Relaxed point defects in LaAl3Te6 (P4/ncc)

Each is one defect in a periodic cell, named by the atoms that it adds and removes. Nearby atoms may have rearranged, and its site needn't be the most stable one. Unless it was free, the lattice is the bulk crystal's, which may come from another functional.

Br in place of one Te atom (Al24BrLa8Te47, charge -1), relaxed in r2SCAN+rVV10:
80
Lattice="8.1361 8.1361 0 -8.1361 8.1361 0 0 0 20.0879" pbc="T T T"
Al -2.005 2.04 0.037
Al 2.059 6.071 0.029
Br -3.686 8.79 1.002
Te -0.46 3.378 1.691
Te 3.54 4.673 1.707
Te 0.624 7.531 1.694
Te -7.413 7.636 1.688
Te 4.612 8.812 1.708
Te 3.376 12.72 1.663
Te -0.789 11.392 1.834
Al -1.985 2.039 3.318
Al -6.084 6.107 3.308
Al 2.067 6.094 3.334
La -5.784 10.179 3.329
La 1.935 10.151 3.28
Al -2.59 10.071 3.412
Te -0.567 0.606 5.031
Te -3.434 3.483 5.006
Te 0.64 4.66 5.039
Te -4.561 7.535 4.964
Te -0.749 8.74 4.978
Te 0.614 12.828 5.021
Te 3.427 7.585 5.052
Te -3.473 11.894 5.281
Al -2.008 2.05 6.718
Al -6.049 6.126 6.691
Al -2.043 10.249 6.722
Al 2.042 6.104 6.767
La -1.995 6.155 6.785
La 6.107 6.162 6.853
Te -0.61 3.532 8.349
Te -4.589 4.735 8.347
Te -7.511 7.538 8.335
Te 0.552 7.541 8.365
Te -3.431 8.733 8.354
Te 4.699 8.748 8.367
Te -0.598 11.662 8.372
Te 3.506 4.786 8.469
Al -2.015 2.07 10.027
Al -6.082 6.114 10.018
Al -2.025 10.189 10.022
Al 1.988 6.156 10.087
Te -0.553 0.653 11.717
Te -4.708 7.575 11.739
Te -0.561 8.78 11.721
Te -3.525 11.562 11.726
Te 4.628 11.568 11.726
Te 0.641 12.757 11.688
Te 0.608 4.643 11.768
Te 3.418 7.612 11.765
La 2.026 2.034 13.275
Al -2.049 10.161 13.342
La 2.019 10.176 13.269
Al 2.017 14.218 13.338
Al 2.019 6.119 13.373
Al 6.095 10.165 13.357
Te -3.477 8.721 15.045
Te 3.435 12.745 15.032
Te 0.552 15.624 15.037
Te -0.608 3.451 15.079
Te 3.457 4.673 15.059
Te 0.586 7.536 15.088
Te 4.659 8.746 15.079
Te -0.622 11.596 15.051
Al 1.941 14.112 16.723
La -2.05 6.071 16.844
Al 2.03 6.099 16.785
La 6.083 6.102 16.846
Al -2.048 10.152 16.75
Al 6.1 10.157 16.796
Te -4.702 7.407 18.258
Te -3.413 3.512 18.423
Te 0.562 4.699 18.413
Te 3.511 7.489 18.414
Te -0.645 8.67 18.378
Te 7.489 8.671 18.413
Te -3.448 11.638 18.365
Te 0.477 12.811 18.447
Al -2.035 10.157 20.023
Al 2.013 14.231 20.072

Br in place of one Te atom (Al24BrLa8Te47, atomic moments summing to 0.5 μB), relaxed in r2SCAN+rVV10:
80
Lattice="8.1361 8.1361 0 -8.1361 8.1361 0 0 0 20.0879" pbc="T T T"
Al -2.014 2.032 0.018
Al 2.044 6.078 0.004
Br -3.497 8.798 1.279
Te -0.501 3.408 1.691
Te 3.48 4.636 1.697
Te -7.421 7.65 1.682
Te 0.639 7.559 1.683
Te 4.627 8.787 1.702
Te 3.383 12.728 1.666
Te -0.736 11.486 1.784
Al -2.011 2.046 3.315
Al 2.051 6.101 3.324
La 1.995 10.156 3.262
Al 2.032 14.239 3.299
La -5.951 10.211 3.351
Al -2.387 10.178 3.379
Te -0.758 8.732 4.933
Te -0.575 0.623 5.027
Te -3.455 3.485 5.009
Te 0.61 4.68 5.031
Te -4.613 7.536 4.96
Te 3.444 7.561 5.036
Te 0.601 12.819 5.015
Te -3.514 11.771 5.208
Al -2.023 2.055 6.725
Al -6.079 6.125 6.697
Al -2.061 10.189 6.737
La -2.03 6.128 6.81
Al 2.036 6.11 6.756
La 6.101 6.141 6.843
Te -4.62 4.721 8.341
Te 0.545 7.533 8.349
Te -0.622 11.641 8.348
Te 0.589 15.656 8.34
Te -0.629 3.534 8.356
Te 3.507 4.758 8.425
Te -3.439 8.699 8.373
Te 4.705 8.729 8.362
Al -2.025 2.059 10.04
Al -6.096 6.109 10.031
Al -2.03 10.18 10.038
Al 1.998 6.145 10.068
Te -0.556 0.644 11.719
Te -4.711 7.571 11.738
Te 3.42 7.604 11.745
Te -0.557 8.775 11.724
Te -3.52 11.564 11.726
Te 4.621 11.571 11.729
Te 0.633 12.756 11.703
Te 0.62 4.641 11.751
La 2.027 2.032 13.269
Al -2.044 10.16 13.346
La 2.023 10.171 13.274
Al 2.018 14.221 13.348
Al 2.026 6.116 13.366
Al 6.095 10.165 13.353
Te -3.474 8.715 15.047
Te -0.606 3.455 15.068
Te 3.464 4.668 15.057
Te 0.588 7.533 15.079
Te 4.661 8.74 15.071
Te -0.619 11.597 15.059
Te 3.438 12.769 15.061
Te 0.57 15.64 15.053
Al -2.047 10.145 16.748
La -2.047 6.068 16.841
Al 2.032 6.097 16.774
La 6.084 6.1 16.839
Al 6.1 10.16 16.782
Al 1.986 14.184 16.759
Te -4.651 7.453 18.346
Te -3.422 3.505 18.416
Te 0.559 4.695 18.402
Te 3.514 7.485 18.408
Te -0.629 8.674 18.385
Te 7.491 8.676 18.406
Te -3.466 11.609 18.376
Te 0.504 12.834 18.433
Al -1.997 10.184 20.005
Al 2.018 14.24 20.077

Br in place of one Te atom (Al24BrLa8Te47, charge +1), relaxed in r2SCAN+rVV10:
80
Lattice="8.1361 8.1361 0 -8.1361 8.1361 0 0 0 20.0879" pbc="T T T"
Te -0.573 3.439 1.687
Te 3.395 4.578 1.684
Te -7.417 7.645 1.659
Te 0.648 7.58 1.679
Te 4.641 8.751 1.684
Br -3.348 9.01 1.691
Te -0.544 11.609 1.673
Te 3.441 12.764 1.679
La 2.086 10.159 3.238
La 1.933 2.071 3.334
Al -6.099 6.109 3.299
Al 2.028 6.09 3.314
Al 6.088 10.176 3.31
Al -1.967 10.281 3.361
Te 0.586 4.677 5.033
Te -4.661 7.55 4.985
Te 3.467 7.52 5.013
Te -0.631 8.724 4.97
Te 7.515 8.735 5.02
Te -3.518 11.56 5.016
Te 4.656 11.606 5.024
Te 0.596 12.814 5.002
Al -6.104 6.116 6.712
Al 2.038 6.105 6.741
Al -2.05 10.136 6.736
Al 6.088 10.172 6.737
La 6.099 6.112 6.836
La -2.057 6.093 6.852
Te -4.647 4.7 8.342
Te 0.545 7.498 8.349
Te -0.64 11.63 8.33
Te -0.644 3.51 8.358
Te 3.514 4.708 8.365
Te -3.44 8.677 8.373
Te 4.699 8.689 8.362
Te 0.554 15.63 8.353
Al 2.023 6.105 10.049
Al -2.031 10.169 10.046
Al 6.098 10.167 10.049
Al 2.025 14.23 10.049
Te -0.556 0.632 11.721
Te 0.632 4.627 11.734
Te -4.709 7.569 11.727
Te 3.428 7.573 11.73
Te -0.552 8.772 11.721
Te -3.513 11.562 11.725
Te 4.618 11.564 11.726
Te 0.625 12.755 11.729
La 2.029 2.028 13.268
La 2.032 10.164 13.273
Al 6.098 10.161 13.348
Al 2.034 6.098 13.363
Al -2.032 10.165 13.35
Al 2.024 14.232 13.357
Te -0.603 3.458 15.055
Te 3.476 4.657 15.064
Te 0.596 7.531 15.073
Te -3.467 8.72 15.052
Te 4.665 8.731 15.061
Te -0.613 11.594 15.079
Te 3.453 12.792 15.067
Te 0.591 15.663 15.069
Al -6.097 6.11 16.773
La -2.042 6.065 16.812
Al 2.036 6.091 16.767
La 6.095 6.107 16.83
Al -2.047 10.143 16.761
Al 6.102 10.161 16.766
Te -3.432 3.499 18.399
Te 0.551 4.693 18.39
Te -4.596 7.489 18.409
Te 3.516 7.478 18.405
Te -0.635 8.669 18.417
Te 7.5 8.685 18.396
Te -3.468 11.599 18.412
Te 0.55 12.853 18.403
Al -1.928 10.249 20.011
Al -6.08 6.097 20.069
Al 2.026 6.083 20.07
Al 6.104 10.16 20.077

Br in place of one Te atom (Al24BrLa8Te47, charge +1), relaxed in HSE06:
80
Lattice="8.1361 8.1361 0 -8.1361 8.1361 0 0 0 20.0879" pbc="T T T"
Te -0.571 3.427 1.691
Te 3.367 4.576 1.692
Te -7.393 7.645 1.671
Te 0.682 7.585 1.691
Te 4.626 8.775 1.687
Br -3.335 9.046 1.693
Te -0.534 11.591 1.683
Te 3.412 12.751 1.68
La 2.083 10.162 3.247
La 1.928 2.077 3.346
Al -6.096 6.104 3.309
Al 2.028 6.088 3.329
Al 6.085 10.177 3.314
Al -1.962 10.288 3.37
Te 0.584 4.671 5.038
Te 3.469 7.523 5.015
Te -4.676 7.553 4.998
Te -0.627 8.728 4.968
Te 7.516 8.744 5.022
Te -3.524 11.564 5.021
Te 4.654 11.598 5.025
Te 0.596 12.814 5.004
Al -6.11 6.114 6.712
Al 2.037 6.106 6.735
Al -2.051 10.136 6.727
Al 6.085 10.173 6.734
La -2.058 6.086 6.841
La 6.104 6.115 6.834
Te -4.64 4.717 8.339
Te 0.539 7.481 8.347
Te -0.665 11.638 8.32
Te 0.55 15.624 8.348
Te -0.664 3.515 8.356
Te 3.521 4.72 8.35
Te -3.42 8.674 8.368
Te 4.719 8.681 8.362
Al 2.026 6.1 10.046
Al -2.032 10.172 10.049
Al 2.022 14.231 10.047
Al 6.096 10.168 10.054
Te -0.551 0.646 11.727
Te 0.652 4.617 11.737
Te -4.733 7.578 11.729
Te 3.405 7.582 11.73
Te -0.549 8.788 11.729
Te -3.519 11.546 11.735
Te 4.608 11.546 11.736
Te 0.647 12.745 11.735
La -6.105 10.162 13.268
La 2.032 10.162 13.277
Al 2.033 6.099 13.367
Al -2.037 10.161 13.359
Al 6.095 10.157 13.354
Al 2.024 14.233 13.361
Te -0.602 3.455 15.05
Te 3.47 4.658 15.063
Te 0.599 7.526 15.078
Te -3.466 8.707 15.056
Te 4.666 8.726 15.063
Te -0.61 11.592 15.075
Te 3.457 12.8 15.064
Te 0.598 15.666 15.071
Al -2.046 10.142 16.749
La -2.039 6.06 16.81
Al 2.035 6.087 16.765
La 6.098 6.103 16.828
Al 6.1 10.164 16.758
Al 2.032 14.238 16.765
Te -3.415 3.506 18.396
Te 0.542 4.706 18.385
Te -4.594 7.472 18.378
Te 3.521 7.463 18.397
Te -0.648 8.66 18.394
Te 7.478 8.678 18.383
Te -3.439 11.611 18.402
Te 0.544 12.867 18.406
Al -1.904 10.26 19.998
Al -6.074 6.101 20.064
Al 2.024 6.082 20.068
Al 6.105 10.158 20.076

Br in place of one Te atom (Al24BrLa8Te47, atomic moments summing to 0.4 μB), relaxed in HSE06:
80
Lattice="8.1361 8.1361 0 -8.1361 8.1361 0 0 0 20.0879" pbc="T T T"
Al -2 2.03 0.02
Al 2.054 6.056 0.002
Br -3.398 8.757 1.281
Te -0.478 3.38 1.701
Te 3.472 4.614 1.711
Te 0.684 7.553 1.685
Te -7.366 7.669 1.698
Te 4.618 8.817 1.707
Te 3.368 12.717 1.67
Te -0.723 11.47 1.785
Al -1.997 2.04 3.323
Al -6.089 6.103 3.313
Al 2.059 6.089 3.335
La 1.994 10.154 3.264
La -5.952 10.219 3.381
Al -2.394 10.187 3.372
Te -0.762 8.742 4.928
Te -0.569 0.618 5.036
Te -3.451 3.474 5.009
Te 0.619 4.663 5.036
Te -4.617 7.549 4.981
Te 3.449 7.563 5.033
Te 0.608 12.82 5.012
Te -3.513 11.786 5.212
Al -2.022 2.05 6.719
Al -6.082 6.123 6.696
Al 2.037 6.114 6.742
Al -2.053 10.201 6.726
La -2.024 6.128 6.8
La 6.109 6.149 6.848
Te -4.604 4.744 8.333
Te 0.538 7.511 8.343
Te -0.635 11.654 8.344
Te 0.591 15.646 8.339
Te -0.648 3.536 8.35
Te 3.518 4.776 8.4
Te -3.413 8.698 8.358
Te 4.719 8.724 8.36
Al -2.028 2.06 10.042
Al -6.092 6.107 10.031
Al -2.027 10.181 10.034
Al 2 6.134 10.059
Te -0.551 0.658 11.721
Te -4.726 7.579 11.739
Te 3.4 7.601 11.743
Te -0.551 8.791 11.727
Te -3.524 11.545 11.732
Te 4.614 11.55 11.744
Te 0.663 12.746 11.713
Te 0.642 4.627 11.754
La -6.107 10.163 13.27
La 2.026 10.164 13.28
Al 2.035 6.104 13.369
Al -2.044 10.158 13.352
Al 6.095 10.156 13.36
Al 2.024 14.225 13.356
Te -3.467 8.706 15.046
Te -0.603 3.453 15.06
Te 3.473 4.657 15.054
Te 0.599 7.516 15.078
Te 4.666 8.729 15.071
Te -0.612 11.595 15.054
Te 3.442 12.77 15.055
Te 0.575 15.64 15.057
Al -2.035 10.137 16.734
La -2.036 6.058 16.826
Al 2.042 6.082 16.767
Al 6.105 10.156 16.771
La -2.042 14.221 16.846
Al 1.997 14.188 16.75
Te -4.631 7.44 18.332
Te -0.607 8.656 18.339
Te -3.393 3.508 18.412
Te 0.561 4.695 18.392
Te 3.527 7.454 18.402
Te 7.474 8.663 18.392
Te -3.425 11.593 18.383
Te 0.518 12.851 18.427
Al -1.945 10.157 19.992
Al -6.101 6.111 20.077

Br in place of one Te atom (Al24BrLa8Te47, charge -1), relaxed in HSE06:
80
Lattice="8.1361 8.1361 0 -8.1361 8.1361 0 0 0 20.0879" pbc="T T T"
Al -2.004 2.039 0.041
Al 2.061 6.064 0.033
Br -3.695 8.798 0.978
Te -0.441 3.348 1.694
Te 3.537 4.666 1.718
Te 0.661 7.537 1.706
Te -7.375 7.651 1.705
Te 4.603 8.834 1.723
Te 3.347 12.707 1.663
Te -0.805 11.374 1.843
Al -1.979 2.041 3.326
Al -6.081 6.1 3.318
Al 2.071 6.085 3.344
La -5.774 10.176 3.332
La 1.931 10.156 3.272
Al -2.612 10.085 3.421
Te -0.559 0.612 5.038
Te -3.441 3.475 5.011
Te 0.649 4.649 5.047
Te -4.575 7.537 4.981
Te 3.43 7.588 5.046
Te -0.754 8.749 4.98
Te 0.612 12.829 5.026
Te -3.495 11.912 5.296
Al -2.005 2.053 6.712
Al -6.052 6.119 6.691
Al -2.043 10.267 6.715
Al 2.045 6.108 6.758
La -1.992 6.153 6.778
La 6.105 6.174 6.863
Te -0.628 3.541 8.347
Te -4.58 4.747 8.342
Te -7.507 7.527 8.333
Te -3.407 8.733 8.338
Te 0.549 7.522 8.362
Te 4.717 8.75 8.363
Te -0.613 11.674 8.376
Te 3.509 4.807 8.463
Al -2.017 2.076 10.03
Al -6.078 6.111 10.018
Al -2.026 10.191 10.023
Al 1.986 6.153 10.088
Te -0.548 0.672 11.721
Te -4.733 7.586 11.746
Te -0.559 8.796 11.728
Te -3.532 11.546 11.732
Te 4.62 11.554 11.738
Te 0.662 12.745 11.689
Te 0.625 4.635 11.777
Te 3.393 7.622 11.77
La 2.027 2.036 13.273
Al -2.051 10.162 13.349
La 2.02 10.178 13.272
Al 2.014 14.216 13.341
Al 2.017 6.12 13.38
Al 6.094 10.164 13.361
Te -3.48 8.716 15.043
Te -0.616 11.597 15.048
Te 3.431 12.743 15.024
Te 0.555 15.623 15.035
Te -0.601 3.446 15.07
Te 3.455 4.675 15.059
Te 0.589 7.539 15.088
Te 4.662 8.742 15.076
Al -2.049 10.153 16.737
Al 1.94 14.108 16.713
La -2.048 6.062 16.836
Al 2.026 6.096 16.78
La 6.086 6.096 16.848
Al 6.1 10.161 16.786
Te -4.699 7.387 18.247
Te -3.396 3.513 18.42
Te 0.554 4.715 18.409
Te 3.516 7.464 18.407
Te -0.663 8.661 18.354
Te 7.465 8.665 18.403
Te -3.435 11.637 18.354
Te 0.475 12.823 18.436
Al -2.032 10.152 20.015
Al 2.009 14.234 20.072
